Relaxed structures from a DFT study of Si3H8 adsorbed on Ni/Si-terminated NiSi(111)

They can include metastable forms and reference structures, such as a clean host or a free molecule. Learned potentials proposed many of the starting structures, and made any amorphous part.

A slab (H8Ni42Si51), relaxed in rev-vdW-DF2 with the first 51 atoms held:
101
Lattice="12.2077 0 0 -3.6401 9.4845 0 0 0 25" pbc="T T F"
Si 10.925 0.632 6
Si 5.643 3.794 6
Si 0.36 6.955 6
Ni 10.224 2.833 6.214
Ni 4.942 5.995 6.214
Ni -0.341 9.156 6.214
Si 5.426 0.475 6.349
Si 0.144 3.637 6.349
Si 7.069 6.798 6.349
Si 1.746 1.488 6.425
Si 8.671 4.65 6.425
Si 3.389 7.811 6.425
Ni 3.874 2.291 6.56
Ni -1.409 5.453 6.56
Ni 5.516 8.614 6.56
Si 8.455 1.331 6.774
Si 3.172 4.492 6.774
Si -2.11 7.654 6.774
Ni 6.365 2.25 7.511
Ni 1.083 5.412 7.511
Ni 8.008 8.573 7.511
Ni -0.119 1.743 7.78
Ni 6.806 4.905 7.78
Ni 1.523 8.066 7.78
Si 9.998 2.662 8.517
Si 4.716 5.824 8.517
Si -0.567 8.985 8.517
Ni 2.372 1.702 8.731
Ni 9.297 4.863 8.731
Ni 4.015 8.025 8.731
Si 6.102 0.357 8.942
Si 4.499 2.505 8.866
Si 0.82 3.518 8.942
Si -0.783 5.667 8.866
Si 7.745 6.68 8.942
Si 6.142 8.828 8.866
Ni 8.229 1.16 9.077
Ni 2.947 4.321 9.077
Ni -2.336 7.483 9.077
Si 0.603 0.2 9.291
Si 7.528 3.361 9.291
Si 2.246 6.522 9.291
Ni 10.721 1.119 10.028
Ni 5.438 4.28 10.028
Ni 0.156 7.441 10.028
Ni 4.236 0.612 10.296
Ni -1.046 3.773 10.296
Ni 5.879 6.934 10.296
Si 2.147 1.531 11.033
Si 9.072 4.692 11.033
Si 3.789 7.854 11.033
Ni 6.708 0.564 11.233
Ni 1.443 3.719 11.237
Ni 8.371 6.879 11.235
Si 8.853 1.338 11.409
Si 5.167 2.389 11.449
Si 3.582 4.505 11.404
Si -1.707 7.676 11.399
Si -0.114 5.531 11.452
Si 6.809 8.692 11.486
Ni 0.375 0.01 11.575
Ni 7.301 3.166 11.588
Ni 2.03 6.334 11.591
Si -0.323 2.224 11.793
Si 6.61 5.391 11.794
Si 1.327 8.542 11.847
Ni 9.775 3.132 12.525
Ni 4.49 6.29 12.523
Ni -0.81 9.464 12.537
Ni 3.284 2.638 12.832
Ni 4.929 8.934 12.846
Ni -1.988 5.765 12.851
Si 6.616 0.393 13.617
Si 1.254 3.4 13.635
Si 8.194 6.596 13.639
Ni 5.731 2.545 13.7
Ni 0.426 5.637 13.668
Ni 7.369 8.826 13.718
Si 0.939 0.032 13.932
Si 7.886 3.211 13.944
Si 2.577 6.163 13.944
Si 9.499 1.243 14.035
Ni -0.503 1.841 13.985
Si 4.247 4.389 14.049
Ni 6.442 5.019 13.984
Si -1.05 7.548 13.977
Si 4.198 0.944 14.114
Si -1.107 4.045 14.245
Si 5.819 7.223 14.219
Ni 1.165 8.174 14.174
H 2.58 7.524 14.841
H 3.783 1.09 15.833
Si 0.496 9.009 16.201
H 7.109 0.535 16.71
H -1.951 7.156 17.079
H 1.094 0.04 17.154
Si -1.47 8.527 17.427
Si 2.378 9.438 17.551
H 2.828 8.114 18.082
H 5.722 0.862 18.699
H -1.127 8.566 18.884

A slab (H8Ni42Si51), relaxed in rev-vdW-DF2 with the first 51 atoms held:
101
Lattice="12.2077 0 0 -3.6401 9.4845 0 0 0 25" pbc="T T F"
Si 10.925 0.632 6
Si 5.643 3.794 6
Si 0.36 6.955 6
Ni 10.224 2.833 6.214
Ni 4.942 5.995 6.214
Ni -0.341 9.156 6.214
Si 5.426 0.475 6.349
Si 0.144 3.637 6.349
Si 7.069 6.798 6.349
Si 1.746 1.488 6.425
Si 8.671 4.65 6.425
Si 3.389 7.811 6.425
Ni 3.874 2.291 6.56
Ni -1.409 5.453 6.56
Ni 5.516 8.614 6.56
Si 8.455 1.331 6.774
Si 3.172 4.492 6.774
Si -2.11 7.654 6.774
Ni 6.365 2.25 7.511
Ni 1.083 5.412 7.511
Ni 8.008 8.573 7.511
Ni -0.119 1.743 7.78
Ni 6.806 4.905 7.78
Ni 1.523 8.066 7.78
Si 9.998 2.662 8.517
Si 4.716 5.824 8.517
Si -0.567 8.985 8.517
Ni 2.372 1.702 8.731
Ni 9.297 4.863 8.731
Ni 4.015 8.025 8.731
Si 6.102 0.357 8.942
Si 4.499 2.505 8.866
Si 0.82 3.518 8.942
Si -0.783 5.667 8.866
Si 7.745 6.68 8.942
Si 6.142 8.828 8.866
Ni 8.229 1.16 9.077
Ni 2.947 4.321 9.077
Ni -2.336 7.483 9.077
Si 0.603 0.2 9.291
Si 7.528 3.361 9.291
Si 2.246 6.522 9.291
Ni 10.721 1.119 10.028
Ni 5.438 4.28 10.028
Ni 0.156 7.441 10.028
Ni 4.236 0.612 10.296
Ni -1.046 3.773 10.296
Ni 5.879 6.934 10.296
Si 2.147 1.531 11.033
Si 9.072 4.692 11.033
Si 3.789 7.854 11.033
Ni 6.729 0.557 11.216
Ni 1.433 3.711 11.227
Ni 8.362 6.874 11.206
Si 8.868 1.331 11.402
Si 3.574 4.493 11.408
Si -1.714 7.673 11.389
Si 5.172 2.363 11.492
Si -0.116 5.537 11.472
Ni 7.312 3.16 11.577
Ni 2.02 6.323 11.58
Si 6.818 8.663 11.575
Ni -3.281 9.476 11.573
Si -0.326 2.218 11.832
Si 6.606 5.381 11.789
Si 1.342 8.546 11.785
Ni 4.476 6.292 12.507
Ni -0.77 9.459 12.492
Ni 9.76 3.139 12.589
Ni -2.015 5.817 12.821
Ni 3.281 2.616 12.859
Ni 4.93 8.918 12.891
Si 6.532 0.306 13.611
Si 1.283 3.502 13.603
Si 8.165 6.608 13.6
Ni 5.7 2.542 13.725
Ni 0.442 5.721 13.705
Si 0.991 0.097 13.829
Si 2.588 6.387 13.946
Si 9.36 1.282 13.968
Si 7.816 3.268 13.961
Si 4.194 4.426 14.044
Ni 6.402 5.052 13.995
Si -1.072 7.598 14.027
Ni 1.141 8.198 13.977
Ni 7.339 8.877 13.97
Ni -0.528 1.935 14.131
Si -1.116 4.197 14.181
Si 4.174 0.913 14.255
Si 5.725 7.193 14.263
H 7.22 8.59 15.55
H -0.434 2.25 15.68
Si 11.274 0.651 16.036
H 6.566 0.419 16.501
H 4.404 7.976 16.657
H 0.294 0.274 16.816
H 9.096 2.63 17.216
Si 3.999 9.261 17.318
Si 9.494 1.209 17.485
H 3.456 8.948 18.675
H 10.053 1.15 18.877

A slab (H8Ni42Si51), relaxed in rev-vdW-DF2 with the first 51 atoms held:
101
Lattice="12.2077 0 0 -3.6401 9.4845 0 0 0 25" pbc="T T F"
Si 10.925 0.632 6
Si 5.643 3.794 6
Si 0.36 6.955 6
Ni 10.224 2.833 6.214
Ni 4.942 5.995 6.214
Ni -0.341 9.156 6.214
Si 5.426 0.475 6.349
Si 0.144 3.637 6.349
Si 7.069 6.798 6.349
Si 1.746 1.488 6.425
Si 8.671 4.65 6.425
Si 3.389 7.811 6.425
Ni 3.874 2.291 6.56
Ni -1.409 5.453 6.56
Ni 5.516 8.614 6.56
Si 8.455 1.331 6.774
Si 3.172 4.492 6.774
Si -2.11 7.654 6.774
Ni 6.365 2.25 7.511
Ni 1.083 5.412 7.511
Ni 8.008 8.573 7.511
Ni -0.119 1.743 7.78
Ni 6.806 4.905 7.78
Ni 1.523 8.066 7.78
Si 9.998 2.662 8.517
Si 4.716 5.824 8.517
Si -0.567 8.985 8.517
Ni 2.372 1.702 8.731
Ni 9.297 4.863 8.731
Ni 4.015 8.025 8.731
Si 6.102 0.357 8.942
Si 4.499 2.505 8.866
Si 0.82 3.518 8.942
Si -0.783 5.667 8.866
Si 7.745 6.68 8.942
Si 6.142 8.828 8.866
Ni 8.229 1.16 9.077
Ni 2.947 4.321 9.077
Ni -2.336 7.483 9.077
Si 0.603 0.2 9.291
Si 7.528 3.361 9.291
Si 2.246 6.522 9.291
Ni 10.721 1.119 10.028
Ni 5.438 4.28 10.028
Ni 0.156 7.441 10.028
Ni 4.236 0.612 10.296
Ni -1.046 3.773 10.296
Ni 5.879 6.934 10.296
Si 2.147 1.531 11.033
Si 9.072 4.692 11.033
Si 3.789 7.854 11.033
Ni 6.725 0.561 11.237
Ni 1.421 3.724 11.243
Ni 8.36 6.886 11.249
Si 8.866 1.356 11.432
Si 3.57 4.492 11.413
Si -1.708 7.671 11.411
Si 5.166 2.369 11.498
Si -0.118 5.548 11.453
Si 6.798 8.698 11.451
Ni 0.371 0.022 11.584
Ni 7.311 3.166 11.584
Ni 2.02 6.326 11.578
Si -0.323 2.223 11.777
Si 6.603 5.379 11.796
Si 1.329 8.549 11.791
Ni 4.481 6.286 12.524
Ni -0.798 9.457 12.544
Ni 9.785 3.132 12.606
Ni -1.997 5.778 12.818
Ni 3.265 2.618 12.861
Ni 4.935 8.935 12.863
Si 6.556 0.276 13.646
Si 1.235 3.487 13.628
Ni 5.725 2.508 13.725
Ni 0.437 5.671 13.682
Si 8.196 6.541 13.651
Ni 7.365 8.786 13.664
Si 2.575 6.343 13.936
Si -2.71 9.351 13.898
Si 9.538 1.219 14.023
Ni -0.431 1.8 14.013
Si 7.862 3.212 13.959
Si 4.207 4.396 14.039
Ni 6.41 5.001 13.988
Si -1.034 7.516 14.039
Ni 1.153 8.173 13.982
Si 4.184 0.903 14.219
Si 5.833 7.199 14.202
Si -1.172 4.132 14.293
H -1.561 4.212 15.746
Si 0.877 1.888 15.916
H 2.118 0.995 15.966
H 1.463 3.246 16.244
H 6.227 8.193 16.892
H 8.593 7.654 16.951
H 10.405 2.056 17.605
Si 7.509 8.437 17.624
Si 11.663 1.249 17.681
H 0.125 1.561 18.987
H 7.357 7.931 19.023

A slab (H8Ni42Si51), relaxed in rev-vdW-DF2 with the first 51 atoms held:
101
Lattice="12.2077 0 0 -3.6401 9.4845 0 0 0 25" pbc="T T F"
Si 10.925 0.632 6
Si 5.643 3.794 6
Si 0.36 6.955 6
Ni 10.224 2.833 6.214
Ni 4.942 5.995 6.214
Ni -0.341 9.156 6.214
Si 5.426 0.475 6.349
Si 0.144 3.637 6.349
Si 7.069 6.798 6.349
Si 1.746 1.488 6.425
Si 8.671 4.65 6.425
Si 3.389 7.811 6.425
Ni 3.874 2.291 6.56
Ni -1.409 5.453 6.56
Ni 5.516 8.614 6.56
Si 8.455 1.331 6.774
Si 3.172 4.492 6.774
Si -2.11 7.654 6.774
Ni 6.365 2.25 7.511
Ni 1.083 5.412 7.511
Ni 8.008 8.573 7.511
Ni -0.119 1.743 7.78
Ni 6.806 4.905 7.78
Ni 1.523 8.066 7.78
Si 9.998 2.662 8.517
Si 4.716 5.824 8.517
Si -0.567 8.985 8.517
Ni 2.372 1.702 8.731
Ni 9.297 4.863 8.731
Ni 4.015 8.025 8.731
Si 6.102 0.357 8.942
Si 4.499 2.505 8.866
Si 0.82 3.518 8.942
Si -0.783 5.667 8.866
Si 7.745 6.68 8.942
Si 6.142 8.828 8.866
Ni 8.229 1.16 9.077
Ni 2.947 4.321 9.077
Ni -2.336 7.483 9.077
Si 0.603 0.2 9.291
Si 7.528 3.361 9.291
Si 2.246 6.522 9.291
Ni 10.721 1.119 10.028
Ni 5.438 4.28 10.028
Ni 0.156 7.441 10.028
Ni 4.236 0.612 10.296
Ni -1.046 3.773 10.296
Ni 5.879 6.934 10.296
Si 2.147 1.531 11.033
Si 9.072 4.692 11.033
Si 3.789 7.854 11.033
Ni 6.725 0.56 11.237
Ni 1.421 3.724 11.244
Ni 8.36 6.886 11.251
Si 8.865 1.356 11.431
Si 3.57 4.492 11.414
Si -1.708 7.673 11.411
Si 6.798 8.699 11.45
Si 5.166 2.369 11.499
Si -0.118 5.548 11.453
Ni 0.372 0.022 11.583
Ni 7.311 3.166 11.583
Ni 2.02 6.326 11.579
Si -0.324 2.222 11.777
Si 6.603 5.379 11.796
Si 1.328 8.55 11.791
Ni 4.481 6.286 12.524
Ni -0.799 9.459 12.547
Ni 9.784 3.132 12.607
Ni -1.998 5.779 12.817
Ni 3.264 2.618 12.864
Ni 4.935 8.936 12.861
Si 6.556 0.277 13.645
Si 1.232 3.486 13.63
Ni 5.725 2.51 13.725
Ni 0.436 5.671 13.682
Si 8.196 6.54 13.652
Ni 7.367 8.786 13.66
Si 2.574 6.343 13.937
Si -2.711 9.359 13.899
Si 9.534 1.219 14.022
Ni -0.437 1.804 14.014
Si 7.861 3.216 13.959
Si 4.206 4.396 14.041
Ni 6.408 5.003 13.989
Si -1.035 7.517 14.039
Ni 1.153 8.173 13.982
Si 4.187 0.904 14.221
Si 5.833 7.201 14.2
Si -1.174 4.135 14.293
H -1.566 4.223 15.745
Si 0.836 1.892 15.936
H 2.045 0.964 16.019
H 1.455 3.239 16.249
H 5.992 8.428 16.805
H 8.297 7.698 17.028
H 10.384 2.238 17.62
Si 7.24 8.575 17.619
Si 11.576 1.337 17.692
H 0.056 1.585 19.003
H 6.95 8.104 19.008

A slab (H8Ni42Si51), relaxed in rev-vdW-DF2 with the first 51 atoms held:
101
Lattice="12.2077 0 0 -3.6401 9.4845 0 0 0 25" pbc="T T F"
Si 10.925 0.632 6
Si 5.643 3.794 6
Si 0.36 6.955 6
Ni 10.224 2.833 6.214
Ni 4.942 5.995 6.214
Ni -0.341 9.156 6.214
Si 5.426 0.475 6.349
Si 0.144 3.637 6.349
Si 7.069 6.798 6.349
Si 1.746 1.488 6.425
Si 8.671 4.65 6.425
Si 3.389 7.811 6.425
Ni 3.874 2.291 6.56
Ni -1.409 5.453 6.56
Ni 5.516 8.614 6.56
Si 8.455 1.331 6.774
Si 3.172 4.492 6.774
Si -2.11 7.654 6.774
Ni 6.365 2.25 7.511
Ni 1.083 5.412 7.511
Ni 8.008 8.573 7.511
Ni -0.119 1.743 7.78
Ni 6.806 4.905 7.78
Ni 1.523 8.066 7.78
Si 9.998 2.662 8.517
Si 4.716 5.824 8.517
Si -0.567 8.985 8.517
Ni 2.372 1.702 8.731
Ni 9.297 4.863 8.731
Ni 4.015 8.025 8.731
Si 6.102 0.357 8.942
Si 4.499 2.505 8.866
Si 0.82 3.518 8.942
Si -0.783 5.667 8.866
Si 7.745 6.68 8.942
Si 6.142 8.828 8.866
Ni 8.229 1.16 9.077
Ni 2.947 4.321 9.077
Ni -2.336 7.483 9.077
Si 0.603 0.2 9.291
Si 7.528 3.361 9.291
Si 2.246 6.522 9.291
Ni 10.721 1.119 10.028
Ni 5.438 4.28 10.028
Ni 0.156 7.441 10.028
Ni 4.236 0.612 10.296
Ni -1.046 3.773 10.296
Ni 5.879 6.934 10.296
Si 2.147 1.531 11.033
Si 9.072 4.692 11.033
Si 3.789 7.854 11.033
Ni 1.441 3.716 11.226
Ni 8.366 6.877 11.227
Ni 6.716 0.564 11.251
Si 8.86 1.34 11.416
Si 3.578 4.509 11.414
Si -1.705 7.661 11.418
Si 5.17 2.379 11.469
Si -0.112 5.527 11.484
Si 6.816 8.686 11.486
Ni 0.381 0.004 11.572
Ni 7.307 3.166 11.578
Ni 2.024 6.325 11.574
Si -0.318 2.224 11.797
Si 6.609 5.388 11.796
Si 1.334 8.541 11.778
Ni 9.768 3.135 12.539
Ni 4.488 6.297 12.544
Ni -0.81 9.455 12.549
Ni 3.288 2.62 12.841
Ni -1.996 5.772 12.858
Ni 4.938 8.931 12.858
Si 1.275 3.443 13.63
Si 8.204 6.619 13.636
Si 6.569 0.257 13.663
Ni 5.732 2.506 13.704
Ni 0.446 5.676 13.708
Ni 7.364 8.848 13.716
Si 0.929 0.044 13.941
Si 7.866 3.197 13.937
Si 2.58 6.348 13.935
Si 9.504 1.24 14.035
Ni -0.498 1.863 13.993
Si 4.226 4.394 14.035
Ni 6.434 5.017 13.987
Si -1.059 7.55 14.025
Ni 1.147 8.17 13.966
Si 4.203 0.901 14.154
Si -1.085 4.069 14.232
Si 5.846 7.223 14.241
H 3.031 0.981 15.713
H 1.645 3.961 16.753
H 8.639 8.326 16.957
H -1.408 7.198 17.138
Si 2.497 0.913 17.172
H -0.245 2.539 17.358
Si 1.197 2.821 17.61
Si -2.226 8.358 17.606
H 3.773 0.975 17.957
H 1.383 3.19 19.047
H -2.398 8.258 19.09
